Cubic NaCsGeH6 from first principles

NaCsGeH6 was derived from NaTlGeF6 (F-43m; itself a randomly generated crystal) by replacing Tl by Cs, then replacing F by H.

Method
PBEsol: plane-wave DFT (GPAW), gave the structure
HSE06@PBE: hybrid DFT (GPAW), at the PBEsol geometry
PET-MAD-S 1.6: machine-learned potential, relaxed for itself
PBE+D3(BJ): plane-wave DFT (ABINIT), at the PBEsol geometry

Computing times, on virtual CPUs of a shared server
Method | k-points | One run
PBEsol (GPAW) | 5×5×5 | 91 s on 1 CPU
PBE+D3(BJ) (ABINIT) | 5×5×5 | not given
HSE06@PBE (GPAW) | 3×3×3 | 46 s on 2 CPUs
PET-MAD-S 1.6 | n/a | under 1 s on 1 CPU
One run is the wall time to compute the 9-atom cell from scratch, at fixed geometry with those k-points, plus any analysis of its bands, orbitals and charges, which differs between methods.

The HSE06@PBE k-mesh misses a band edge, which was reached by a step of 0.10 eV along the PBEsol bands.

Properties
Band gap (eV): PBEsol gives 0.68, HSE06@PBE gives 1.72, PBE+D3(BJ) gives 0.86
Formation energy (eV/atom): PBEsol gives 0.016, PET-MAD-S 1.6 gives 0.049
Volume per atom (Å³): PBEsol gives 15.24, PET-MAD-S 1.6 gives 16.15
Bulk modulus (GPa): PBEsol gives 21, PET-MAD-S 1.6 gives 20
Harmonic-mean electron mass (m_e): PBEsol gives 0.391
Harmonic-mean hole mass (m_e): PBEsol gives 1.14
Shear modulus (GPa): PBEsol gives 11, PET-MAD-S 1.6 gives 4
Debye temperature from elasticity (K): PBEsol gives 266, PET-MAD-S 1.6 gives 165

In PBEsol the gap is indirect; the valence edge is mainly H s; the conduction edge is mainly Ge s and Na s.

Stability
At 0 K, PBEsol finds no imaginary vibration at the zone centre.

Structure
The crystal is cubic, F-43m (No. 216), with a = 8.186 Å. Its sites are H 24g (0.042, 1/4, 3/4); Na 4c (1/4, 1/4, 1/4); Ge 4d (1/4, 1/4, 3/4); Cs 4b (0, 0, 1/2).